Relaxed structures from a DFT study of these cases:
- a regular Si-Si bond with added O near the interface of SiO2 on Si(001) (model 3)
- a regular Si-Si bond near the interface of SiO2 on Si(001) (model 3)

They can include metastable forms and reference structures, such as a clean host or a free molecule. Learned potentials proposed many of the starting structures, and made any amorphous part.

A periodic cell (H6O70Si133, charge +2), relaxed in r2SCAN:
209
Lattice="10.8886 0 0 0 10.8886 0 0.5359 0.1607 30.0152" pbc="T T T"
O 2.805 8.198 0.14
O 8.322 2.702 0.239
Si 4.396 4.107 0.581
Si 1.647 7.105 0.557
Si 3.933 9.318 0.582
Si 1.273 1.28 0.659
Si 7.246 1.556 0.728
Si 7.44 7.369 0.727
Si 9.128 9.094 0.699
Si 9.434 3.779 0.802
Si 2.818 5.415 1.826
Si 2.827 0.044 1.937
Si 0.081 8.215 1.95
Si 5.576 8.209 1.921
Si 5.668 2.772 2.03
Si 8.313 5.523 1.954
Si 0.059 2.622 2.148
Si 8.302 10.841 2.08
Si 4.215 6.77 3.228
Si 4.224 1.389 3.296
Si 1.488 4.096 3.293
Si 1.456 9.577 3.304
Si 6.973 4.165 3.365
Si 9.71 6.796 3.352
Si 6.839 9.567 3.382
Si 9.632 1.279 3.478
Si 2.851 8.164 4.624
Si 5.531 0.05 4.749
Si 2.856 2.746 4.68
Si 8.291 2.748 4.747
Si 0.162 5.442 4.724
Si 5.555 5.482 4.708
Si 8.28 8.174 4.686
Si 0.148 10.854 4.798
Si 1.518 6.826 6.044
Si 4.176 9.528 6.042
Si 1.502 1.384 6.069
Si 6.916 1.398 6.087
Si 4.21 4.106 6.051
Si 9.68 4.086 6.079
Si 6.928 6.828 6.064
Si 9.637 9.507 6.087
Si 5.565 2.762 7.449
Si 2.863 5.472 7.441
Si 8.298 5.451 7.431
Si 0.135 8.156 7.437
Si 5.558 8.195 7.435
Si 2.842 10.894 7.44
Si 8.295 10.913 7.445
Si 0.14 2.729 7.463
Si 4.203 1.389 8.77
Si 9.652 1.377 8.822
Si 1.508 4.1 8.791
Si 6.941 4.105 8.806
Si 4.218 6.83 8.813
Si 9.666 6.797 8.785
Si 1.474 9.537 8.793
Si 6.926 9.555 8.784
Si 5.572 0.057 10.138
Si 8.285 8.16 10.131
Si 8.288 2.749 10.208
Si 2.875 2.752 10.169
Si 11.025 5.441 10.165
Si 5.592 5.467 10.189
Si 2.839 8.196 10.186
Si 11.015 10.891 10.185
Si 1.515 1.383 11.501
Si 4.24 4.104 11.547
Si 1.494 6.786 11.526
Si 6.958 6.822 11.543
Si 9.621 9.509 11.493
Si 4.229 9.597 11.485
Si 6.876 1.41 11.55
Si 9.669 4.115 11.552
Si 5.57 8.225 12.841
Si 8.207 10.843 12.83
Si 2.921 0.087 12.89
Si 11.049 2.728 12.877
Si 2.892 5.461 12.919
Si 10.958 8.118 12.856
Si 5.568 2.792 13.007
Si 8.32 5.479 12.963
Si 1.551 9.466 14.019
Si 9.576 1.335 14.072
Si 4.265 6.894 14.231
Si 1.54 4.074 14.254
Si 6.868 9.532 14.277
Si 4.197 1.448 14.397
Si 6.965 4.162 14.378
Si 9.648 6.833 14.375
Si 11.095 10.87 15.242
Si 2.789 8.197 15.535
Si 8.37 2.659 15.588
Si 11.063 5.398 15.626
Si 5.721 5.739 15.694
Si 8.184 8.181 15.704
Si 5.548 10.903 15.686
Si 3.023 3.006 15.806
O 1.136 1.122 15.925
O 10.592 10.021 16.525
Si 10.086 3.654 16.838
Si 4.14 4.681 16.936
Si 1.701 6.628 16.922
Si 3.984 9.63 16.91
Si 7.202 1.142 16.962
Si 9.186 9.606 17.195
Si 0.83 2.039 17.252
O 2.337 2.661 17.315
Si 6.873 7.069 17.292
O 2.939 5.688 17.458
O 8.265 10.909 17.521
H 3.07 10.567 17.624
O 6.6 2.002 18.201
H 9.668 4.007 18.202
O 4.924 4.074 18.221
O 0.913 7.323 18.165
Si 5.342 8.499 18.411
O 0.342 1.149 18.504
O 9.58 8.837 18.568
Si 6.211 3.398 18.923
O 7.494 4.397 18.922
O 9.555 6.258 19.037
Si 10.496 7.586 19.087
Si 7.953 5.944 19.174
O 5.952 9.782 19.247
O 4.715 7.476 19.532
Si 10.925 1.137 20.101
O 9.33 1.064 20.444
O 5.784 3.088 20.426
O 11.018 8.005 20.555
O 0.648 2.51 20.661
O 7.65 6.293 20.734
Si 5.64 10.343 20.749
O 0.703 10.664 20.698
O 4.661 0.734 20.799
O 3.214 2.876 21.067
Si 4.511 7.614 21.146
Si 4.683 2.279 21.285
O 1.55 4.896 21.387
Si 10.946 9.369 21.441
O 7.047 10.799 21.366
O 2.982 7.211 21.471
O 4.897 9.14 21.549
Si 8.6 0.198 21.622
Si 1.73 3.276 21.578
O 9.38 9.673 21.73
O 5.454 6.615 21.985
Si 6.954 6.066 22.188
Si 2.286 6.009 22.305
O 6.958 4.506 22.639
O 5.197 2.459 22.811
O 0.832 9.13 22.831
O 8.722 0.998 23.014
O 1.429 2.784 23.084
O 3.443 5.191 23.091
O 1.315 6.624 23.435
O 7.648 6.933 23.365
Si 6.187 3.46 23.62
H 1.89 3.197 23.821
Si 0.648 7.994 23.967
O 9.986 7.698 24.2
Si 8.091 1.194 24.48
O 7.199 2.545 24.485
Si 3.901 5.1 24.626
O 5.319 4.342 24.667
Si 8.557 7.181 24.678
O 7.205 10.769 24.884
O 2.729 4.2 25.307
O 4.029 6.564 25.293
O 1.293 8.497 25.347
O 9.325 1.402 25.509
O 8.703 5.775 25.492
O 7.954 8.327 25.666
O 5.437 8.815 25.69
H 2.761 10.531 25.759
Si 6.89 9.528 25.883
O 0.751 2.674 26.153
Si 4.539 7.646 26.382
Si 2.121 9.385 26.411
Si 10.149 2.214 26.622
Si 2.03 3.547 26.598
O 9.348 3.583 26.986
Si 8.961 5.162 26.963
O 3.258 8.39 27.045
O 3.116 2.59 27.319
O 5.292 4.134 27.405
O 6.936 10.16 27.392
O 5.399 6.818 27.497
O 1.643 4.753 27.6
O 1.119 9.947 27.564
O 5.383 1.433 27.719
O 10.18 6.011 27.658
O 7.608 5.346 27.83
O 10.35 1.179 27.87
Si 4.567 2.8 27.981
Si 6.021 5.435 28.061
Si 6.162 0.211 28.445
Si 0.573 5.524 28.518
Si 11.019 10.753 28.546
O 9.903 9.724 29.15
O 1.363 6.734 29.258
H 7.686 7.287 29.313
O 5.106 10.179 29.273
O 7.218 0.901 29.461
O 4.405 3.091 29.58
O 10.905 4.471 29.609
H 2.32 2.365 29.661
O 5.752 5.357 29.679
O 0.916 0.314 29.897

A periodic cell (H6O70Si133), relaxed in r2SCAN:
209
Lattice="10.8886 0 0 0 10.8886 0 0.5359 0.1607 30.0152" pbc="T T T"
O 2.819 8.188 0.14
O 8.327 2.703 0.236
Si 4.407 4.103 0.628
Si 1.663 7.097 0.592
Si 3.937 9.311 0.615
Si 1.291 1.287 0.711
Si 9.146 9.095 0.732
Si 7.256 1.562 0.765
Si 9.441 3.774 0.821
Si 7.458 7.374 0.754
Si 2.824 5.406 1.836
Si 5.584 8.206 1.93
Si 2.837 0.031 1.958
Si 5.684 2.768 2.049
Si 8.33 5.517 1.956
Si 0.097 8.202 1.954
Si 8.307 10.84 2.084
Si 0.051 2.62 2.168
Si 4.229 6.756 3.248
Si 4.235 1.38 3.317
Si 1.497 4.085 3.314
Si 1.464 9.559 3.331
Si 6.993 4.159 3.388
Si 9.723 6.787 3.364
Si 6.849 9.561 3.398
Si 9.638 1.262 3.506
Si 2.862 8.146 4.62
Si 2.864 2.732 4.681
Si 8.3 2.732 4.748
Si 0.17 5.43 4.726
Si 5.565 5.462 4.709
Si 8.289 8.162 4.678
Si 5.539 0.036 4.753
Si 0.151 10.835 4.798
Si 4.184 9.508 6.048
Si 1.511 1.359 6.069
Si 6.921 1.388 6.101
Si 4.219 4.087 6.065
Si 9.689 4.069 6.085
Si 1.53 6.81 6.053
Si 6.94 6.815 6.066
Si 9.638 9.491 6.101
Si 0.145 2.695 7.437
Si 5.569 2.741 7.449
Si 2.87 5.448 7.434
Si 8.305 5.435 7.415
Si 0.142 8.14 7.422
Si 5.572 8.177 7.418
Si 2.846 10.872 7.423
Si 8.29 10.894 7.442
Si 4.204 1.356 8.77
Si 9.654 1.361 8.816
Si 1.515 4.048 8.772
Si 6.952 4.09 8.805
Si 4.235 6.812 8.802
Si 9.68 6.777 8.774
Si 1.48 9.518 8.79
Si 6.919 9.537 8.796
Si 11.026 5.378 10.108
Si 8.305 8.147 10.105
Si 5.549 10.915 10.142
Si 2.876 2.708 10.154
Si 8.293 2.729 10.19
Si 5.603 5.452 10.165
Si 2.856 8.173 10.152
Si 11.018 10.877 10.158
Si 1.528 6.7 11.436
Si 1.502 1.354 11.508
Si 6.88 1.38 11.534
Si 4.259 4.061 11.516
Si 9.676 4.095 11.547
Si 6.979 6.812 11.519
Si 9.643 9.492 11.478
Si 4.193 9.577 11.52
Si 10.996 8.014 12.715
Si 5.61 8.222 12.805
Si 8.217 10.834 12.805
Si 11.062 2.723 12.863
Si 2.923 5.417 12.865
Si 8.323 5.467 12.939
Si 2.84 10.932 12.934
Si 5.576 2.765 12.983
Si 1.589 9.235 13.996
Si 9.54 1.374 14.05
Si 1.558 4.071 14.238
Si 4.372 6.804 14.157
Si 9.667 6.848 14.315
Si 6.888 9.541 14.269
Si 4.174 1.435 14.368
Si 6.974 4.146 14.369
O 0.437 9.616 15.107
Si 2.943 8.076 15.445
Si 8.359 2.676 15.584
Si 11.074 5.425 15.565
Si 5.536 10.92 15.65
Si 10.594 10.953 15.625
Si 5.784 5.733 15.683
Si 8.283 8.26 15.682
Si 3.046 3.005 15.78
O 0.937 1.011 16.105
Si 10.082 3.721 16.814
Si 1.747 6.619 16.843
Si 3.979 9.611 16.841
Si 4.168 4.693 16.911
Si 7.13 1.195 16.965
Si 9.211 9.875 17.106
Si 0.806 2.105 17.295
O 2.348 2.622 17.276
Si 6.904 7.165 17.254
O 2.934 5.651 17.439
H 2.98 10.505 17.492
O 8.057 10.906 17.645
O 0.994 7.355 18.093
O 6.564 2.105 18.188
H 9.643 4.13 18.156
O 4.913 4.16 18.256
Si 5.335 8.552 18.384
O 9.852 9.074 18.386
O 11.195 1.273 18.591
Si 6.216 3.495 18.927
O 7.497 4.5 18.938
O 9.547 6.466 18.957
Si 10.576 7.73 18.961
Si 7.963 6.062 19.141
O 5.906 9.837 19.25
O 4.737 7.519 19.525
Si 10.899 1.233 20.175
O 5.797 3.155 20.433
O 9.305 1.139 20.504
O 11.074 8.114 20.455
O 7.717 6.36 20.735
Si 5.622 10.39 20.749
O 4.66 0.794 20.816
O 0.617 2.595 20.763
O 0.696 10.767 20.761
O 3.217 2.931 21.072
Si 4.538 7.655 21.135
Si 4.694 2.344 21.283
O 1.566 4.95 21.442
Si 10.947 9.42 21.407
O 7.03 10.833 21.381
O 3.017 7.243 21.487
Si 8.585 0.21 21.635
Si 1.751 3.334 21.633
O 4.889 9.185 21.558
O 9.364 9.68 21.666
O 5.499 6.665 21.969
Si 7.001 6.117 22.176
Si 2.325 6.059 22.342
O 6.993 4.556 22.635
O 5.207 2.525 22.811
O 0.807 9.153 22.804
O 8.738 0.944 23.059
O 1.5 2.834 23.144
O 3.48 5.234 23.123
O 7.688 6.972 23.37
O 1.357 6.683 23.468
Si 6.22 3.508 23.614
H 1.979 3.242 23.874
Si 0.666 8.05 23.975
O 10.015 7.729 24.243
Si 8.095 1.203 24.509
O 7.231 2.571 24.456
O 5.365 4.383 24.678
Si 3.933 5.118 24.66
Si 8.577 7.213 24.7
O 7.18 10.805 24.928
O 2.77 4.193 25.324
O 4.038 6.576 25.334
O 1.335 8.601 25.321
O 9.329 1.419 25.531
O 8.716 5.806 25.51
O 7.963 8.364 25.671
O 5.443 8.823 25.725
H 2.826 10.583 25.833
Si 6.888 9.551 25.924
O 0.765 2.685 26.164
Si 4.544 7.659 26.428
Si 2.146 9.435 26.442
Si 10.162 2.229 26.646
Si 2.045 3.557 26.62
O 9.357 3.603 26.979
Si 8.97 5.182 26.984
O 3.254 8.403 27.066
O 3.122 2.6 27.345
O 5.291 4.143 27.419
O 6.941 10.169 27.427
O 5.402 6.825 27.534
O 1.643 4.779 27.588
O 1.116 9.978 27.568
O 5.386 1.435 27.727
O 10.188 6.022 27.679
O 7.606 5.354 27.828
O 10.356 1.194 27.886
Si 4.578 2.804 28.013
Si 6.023 5.436 28.098
Si 6.159 0.221 28.486
Si 0.581 5.525 28.547
Si 11.026 10.771 28.58
O 9.919 9.736 29.17
O 1.376 6.727 29.278
H 7.708 7.297 29.336
O 5.098 10.184 29.29
O 7.217 0.919 29.481
O 4.429 3.092 29.601
O 10.913 4.444 29.602
H 2.347 2.378 29.723
O 5.768 5.347 29.704
O 0.942 0.337 29.903

A periodic cell (H6O70Si133), relaxed in r2SCAN:
209
Lattice="10.8886 0 0 0 10.8886 0 0.5359 0.1607 30.0152" pbc="T T T"
O 2.816 8.202 0.133
O 8.32 2.713 0.235
Si 4.415 4.105 0.627
Si 1.659 7.115 0.591
Si 3.938 9.323 0.602
Si 1.291 1.303 0.704
Si 9.149 9.104 0.731
Si 7.256 1.568 0.769
Si 9.429 3.786 0.825
Si 7.457 7.386 0.752
Si 2.821 5.413 1.821
Si 2.837 0.044 1.947
Si 5.58 8.217 1.922
Si 8.321 5.528 1.957
Si 0.098 8.216 1.959
Si 5.685 2.775 2.053
Si 8.31 10.849 2.083
Si 0.045 2.629 2.163
Si 4.223 6.766 3.238
Si 4.231 1.39 3.311
Si 1.492 4.096 3.301
Si 1.464 9.578 3.328
Si 6.988 4.171 3.391
Si 9.719 6.796 3.36
Si 6.845 9.571 3.389
Si 9.636 1.272 3.504
Si 2.855 8.157 4.612
Si 5.534 0.044 4.744
Si 2.859 2.744 4.668
Si 8.295 2.74 4.744
Si 0.165 5.438 4.716
Si 5.557 5.475 4.704
Si 8.283 8.173 4.668
Si 0.15 10.851 4.798
Si 1.52 6.82 6.043
Si 4.178 9.52 6.038
Si 1.509 1.382 6.065
Si 6.913 1.394 6.09
Si 4.207 4.099 6.054
Si 9.685 4.079 6.077
Si 6.934 6.829 6.056
Si 9.634 9.498 6.09
Si 0.143 2.717 7.436
Si 5.558 2.751 7.432
Si 8.299 5.446 7.4
Si 2.858 5.46 7.422
Si 11.019 8.144 7.416
Si 5.564 8.188 7.407
Si 2.84 10.888 7.411
Si 8.283 10.897 7.426
Si 4.194 1.373 8.761
Si 9.65 1.362 8.791
Si 1.5 4.082 8.779
Si 6.94 4.102 8.779
Si 4.224 6.822 8.785
Si 9.664 6.781 8.773
Si 1.476 9.528 8.769
Si 6.911 9.545 8.785
Si 2.861 2.728 10.141
Si 8.291 2.739 10.145
Si 11.019 5.417 10.135
Si 5.587 5.457 10.142
Si 8.276 8.138 10.101
Si 2.854 8.191 10.133
Si 5.546 10.931 10.124
Si 11.002 10.87 10.136
Si 1.487 1.354 11.471
Si 6.884 1.409 11.492
Si 4.24 4.088 11.503
Si 9.655 4.086 11.525
Si 1.519 6.771 11.459
Si 6.944 6.801 11.521
Si 9.621 9.483 11.459
Si 4.203 9.582 11.497
Si 11.032 2.697 12.834
Si 10.981 8.069 12.772
Si 5.584 8.217 12.819
Si 8.209 10.851 12.754
Si 5.579 2.782 12.935
Si 8.283 5.428 12.917
Si 2.914 5.465 12.852
Si 2.838 10.934 12.877
Si 9.558 1.315 14.057
Si 1.453 9.432 14.063
Si 1.535 4.078 14.156
Si 4.278 6.883 14.21
Si 6.902 9.553 14.234
Si 4.195 1.422 14.281
Si 9.668 6.774 14.264
Si 6.935 4.137 14.379
Si 10.741 10.591 15.259
Si 2.771 8.154 15.502
Si 8.296 2.578 15.572
Si 3.042 2.997 15.623
Si 11.039 5.335 15.554
Si 8.453 8.336 15.567
Si 5.494 10.883 15.611
Si 5.794 5.814 15.699
O 9.673 9.5 16.05
O 0.677 0.468 16.43
Si 10.072 3.542 16.736
Si 4.132 4.693 16.865
Si 1.651 6.583 16.852
Si 4 9.565 16.878
Si 7.077 1.078 16.968
O 2.293 2.363 16.959
Si 0.77 1.881 17.24
Si 7.107 7.227 17.256
O 2.877 5.627 17.406
H 3.112 10.486 17.641
O 7.909 10.694 17.577
Si 9.445 10.193 18.023
H 9.678 3.922 18.104
O 0.844 7.305 18.08
O 6.516 1.998 18.193
O 4.827 4.036 18.18
Si 5.433 8.516 18.383
O 9.323 8.573 18.48
O 0.599 1.627 18.81
Si 6.126 3.4 18.891
O 7.4 4.41 18.878
Si 10.433 7.5 19.03
Si 7.976 5.918 19.137
O 9.61 6.095 19.085
O 5.896 9.827 19.269
O 4.823 7.458 19.503
Si 10.91 1.231 20.252
O 5.691 3.115 20.404
O 9.284 1.117 20.491
O 11 8.028 20.456
O 7.673 6.28 20.705
O 0.665 10.69 20.702
Si 5.598 10.353 20.773
O 4.622 0.741 20.858
O 3.137 2.841 21.127
Si 4.551 7.589 21.107
O 0.492 2.463 21.166
Si 4.633 2.296 21.307
O 3.027 7.136 21.413
Si 10.907 9.364 21.374
O 7.006 10.814 21.403
O 4.865 9.124 21.548
Si 8.568 0.192 21.632
O 1.528 4.866 21.556
O 9.33 9.65 21.646
Si 1.722 3.254 21.814
O 5.5 6.629 21.987
Si 7 6.07 22.166
Si 2.34 6.011 22.356
O 6.991 4.51 22.623
O 5.193 2.503 22.816
O 0.783 9.121 22.768
O 8.753 0.92 23.054
O 3.509 5.211 23.143
O 7.713 6.931 23.343
O 1.647 2.815 23.359
O 1.423 6.698 23.488
Si 6.219 3.475 23.613
H 2.151 3.293 24.024
Si 0.679 8.045 23.964
O 10.036 7.683 24.239
Si 8.125 1.192 24.506
O 7.236 2.543 24.45
O 5.39 4.362 24.689
Si 3.974 5.127 24.677
Si 8.587 7.183 24.682
O 7.221 10.793 24.942
O 4.102 6.596 25.315
O 1.329 8.642 25.299
O 2.809 4.244 25.39
O 9.368 1.434 25.511
O 8.71 5.781 25.501
O 7.971 8.339 25.649
O 5.459 8.846 25.753
H 2.848 10.593 25.847
Si 6.92 9.542 25.932
O 0.78 2.722 26.209
Si 4.562 7.67 26.434
Si 2.153 9.444 26.434
Si 10.175 2.239 26.649
Si 2.071 3.575 26.663
O 9.344 3.594 26.99
Si 8.975 5.176 26.979
O 3.249 8.393 27.05
O 3.148 2.594 27.356
O 5.315 4.146 27.426
O 6.983 10.16 27.438
O 5.405 6.833 27.549
O 10.211 6.014 27.648
O 1.125 9.978 27.567
O 5.42 1.435 27.717
O 1.686 4.784 27.653
O 7.622 5.374 27.836
O 10.355 1.19 27.88
Si 4.608 2.801 28.013
Si 6.038 5.444 28.105
Si 6.181 0.215 28.481
Si 0.584 5.539 28.556
Si 11.033 10.773 28.575
O 9.928 9.739 29.171
O 1.35 6.759 29.287
H 7.711 7.31 29.333
O 5.105 10.183 29.273
O 7.222 0.913 29.492
O 4.458 3.082 29.603
O 10.895 4.469 29.61
H 2.35 2.404 29.724
O 5.78 5.351 29.71
O 0.952 0.349 29.893

A periodic cell (H6O70Si133), relaxed in r2SCAN:
209
Lattice="10.8886 0 0 0 10.8886 0 0.5359 0.1607 30.0152" pbc="T T T"
O 2.825 8.195 0.146
O 8.332 2.707 0.243
Si 4.415 4.11 0.627
Si 1.67 7.104 0.6
Si 3.948 9.316 0.619
Si 1.299 1.293 0.709
Si 9.157 9.1 0.747
Si 7.263 1.562 0.768
Si 9.443 3.778 0.834
Si 7.466 7.381 0.768
Si 2.833 5.414 1.843
Si 5.591 8.214 1.941
Si 2.848 0.042 1.959
Si 8.337 5.524 1.97
Si 0.108 8.211 1.97
Si 5.692 2.776 2.052
Si 8.316 10.848 2.096
Si 0.057 2.622 2.174
Si 4.242 1.393 3.325
Si 1.502 4.093 3.32
Si 4.235 6.768 3.26
Si 1.476 9.577 3.341
Si 6.998 4.169 3.399
Si 9.729 6.796 3.379
Si 6.855 9.571 3.409
Si 9.645 1.272 3.519
Si 2.869 8.163 4.634
Si 2.872 2.747 4.692
Si 0.179 5.441 4.739
Si 5.573 5.477 4.722
Si 8.295 8.175 4.693
Si 5.548 0.05 4.764
Si 8.309 2.746 4.761
Si 0.166 10.856 4.813
Si 1.52 1.387 6.094
Si 6.93 1.403 6.112
Si 4.224 4.105 6.077
Si 9.695 4.086 6.103
Si 1.535 6.828 6.066
Si 6.944 6.831 6.084
Si 4.19 9.528 6.064
Si 9.653 9.506 6.107
Si 2.879 5.473 7.447
Si 8.312 5.452 7.435
Si 0.146 8.156 7.44
Si 5.575 8.196 7.439
Si 2.855 10.896 7.444
Si 8.312 10.913 7.446
Si 0.157 2.73 7.469
Si 5.578 2.761 7.457
Si 4.217 1.386 8.787
Si 9.666 1.379 8.835
Si 1.521 4.102 8.807
Si 6.955 4.106 8.82
Si 4.233 6.833 8.828
Si 9.681 6.797 8.799
Si 1.486 9.538 8.805
Si 6.943 9.559 8.796
Si 5.59 0.058 10.135
Si 8.3 8.162 10.128
Si 2.886 2.75 10.168
Si 8.304 2.75 10.204
Si 11.04 5.441 10.164
Si 5.605 5.468 10.184
Si 2.853 8.2 10.181
Si 11.029 10.892 10.181
Si 1.526 1.382 11.511
Si 1.506 6.791 11.531
Si 6.972 6.823 11.547
Si 9.634 9.511 11.498
Si 4.245 9.603 11.491
Si 6.894 1.408 11.556
Si 4.252 4.105 11.551
Si 9.686 4.114 11.56
Si 10.974 8.121 12.848
Si 5.584 8.225 12.828
Si 8.223 10.847 12.825
Si 2.936 0.087 12.881
Si 11.06 2.726 12.871
Si 2.906 5.465 12.908
Si 5.582 2.792 12.995
Si 8.333 5.479 12.952
Si 1.556 9.476 14.025
Si 9.595 1.328 14.083
Si 4.28 6.898 14.229
Si 1.554 4.077 14.25
Si 6.88 9.532 14.271
Si 4.212 1.452 14.397
Si 6.979 4.161 14.374
Si 9.662 6.836 14.368
Si 11.109 10.872 15.245
Si 2.804 8.198 15.521
Si 8.377 2.662 15.575
Si 11.076 5.403 15.612
Si 5.736 5.737 15.682
Si 8.2 8.183 15.69
Si 5.562 10.905 15.677
Si 3.034 3.007 15.792
O 1.163 1.111 15.946
O 10.611 10.028 16.543
Si 10.097 3.656 16.823
Si 4.154 4.681 16.918
Si 1.718 6.628 16.904
Si 3.999 9.627 16.905
Si 7.217 1.143 16.95
Si 0.846 2.053 17.244
Si 9.196 9.606 17.184
O 2.351 2.674 17.317
Si 6.886 7.074 17.285
O 2.955 5.69 17.457
O 8.274 10.908 17.528
H 3.095 10.562 17.635
O 6.619 2 18.204
H 9.678 4.008 18.187
O 4.933 4.073 18.217
O 0.929 7.316 18.162
Si 5.356 8.496 18.401
O 0.362 1.181 18.52
O 9.589 8.834 18.565
Si 6.221 3.398 18.911
O 7.502 4.4 18.939
O 9.568 6.256 19.048
Si 10.509 7.584 19.071
Si 7.96 5.951 19.165
O 5.971 9.772 19.258
O 4.734 7.478 19.541
Si 10.935 1.147 20.105
O 5.791 3.087 20.419
O 9.341 1.071 20.457
O 11.033 8.004 20.545
O 0.652 2.507 20.705
O 7.667 6.296 20.738
Si 5.654 10.34 20.749
O 0.708 10.667 20.698
O 4.672 0.73 20.804
O 3.225 2.87 21.083
Si 4.532 7.615 21.149
Si 4.698 2.278 21.282
O 1.568 4.895 21.41
Si 10.953 9.365 21.428
O 7.055 10.806 21.378
O 3.004 7.209 21.485
Si 8.611 0.196 21.625
Si 1.746 3.275 21.603
O 4.912 9.141 21.562
O 9.385 9.667 21.721
O 5.473 6.62 21.998
Si 6.976 6.069 22.191
Si 2.306 6.012 22.322
O 6.974 4.507 22.643
O 5.217 2.458 22.808
O 0.837 9.132 22.822
O 8.742 0.979 23.027
O 1.458 2.792 23.116
O 3.458 5.194 23.113
O 1.328 6.633 23.443
O 7.671 6.928 23.376
Si 6.205 3.458 23.621
H 1.916 3.214 23.851
Si 0.662 8.007 23.97
O 10 7.709 24.21
Si 8.113 1.19 24.494
O 7.22 2.541 24.478
Si 3.92 5.098 24.649
O 5.336 4.333 24.672
Si 8.574 7.184 24.695
O 7.221 10.772 24.906
O 2.747 4.201 25.328
O 4.058 6.563 25.306
O 1.318 8.52 25.338
O 9.351 1.413 25.511
O 8.731 5.783 25.509
O 7.967 8.333 25.674
O 5.453 8.817 25.714
H 2.791 10.534 25.785
Si 6.904 9.535 25.914
O 0.772 2.679 26.176
Si 4.557 7.645 26.407
Si 2.135 9.391 26.429
Si 10.168 2.215 26.643
Si 2.051 3.552 26.631
O 9.359 3.585 26.986
Si 8.983 5.167 26.986
O 3.264 8.382 27.051
O 3.141 2.595 27.339
O 5.313 4.135 27.418
O 6.952 10.168 27.414
O 5.416 6.815 27.515
O 1.66 4.764 27.616
O 1.119 9.95 27.561
O 5.4 1.431 27.734
O 10.206 6.008 27.673
O 7.623 5.353 27.834
O 10.358 1.171 27.875
Si 4.593 2.801 28.013
Si 6.038 5.432 28.094
Si 6.176 0.214 28.485
Si 0.592 5.522 28.558
Si 11.04 10.757 28.575
O 9.934 9.731 29.184
O 1.38 6.731 29.288
H 7.717 7.303 29.349
O 5.117 10.174 29.29
O 7.232 0.91 29.483
O 4.439 3.096 29.601
O 10.915 4.451 29.618
H 2.352 2.399 29.732
O 5.772 5.354 29.699
O 0.97 0.339 29.885
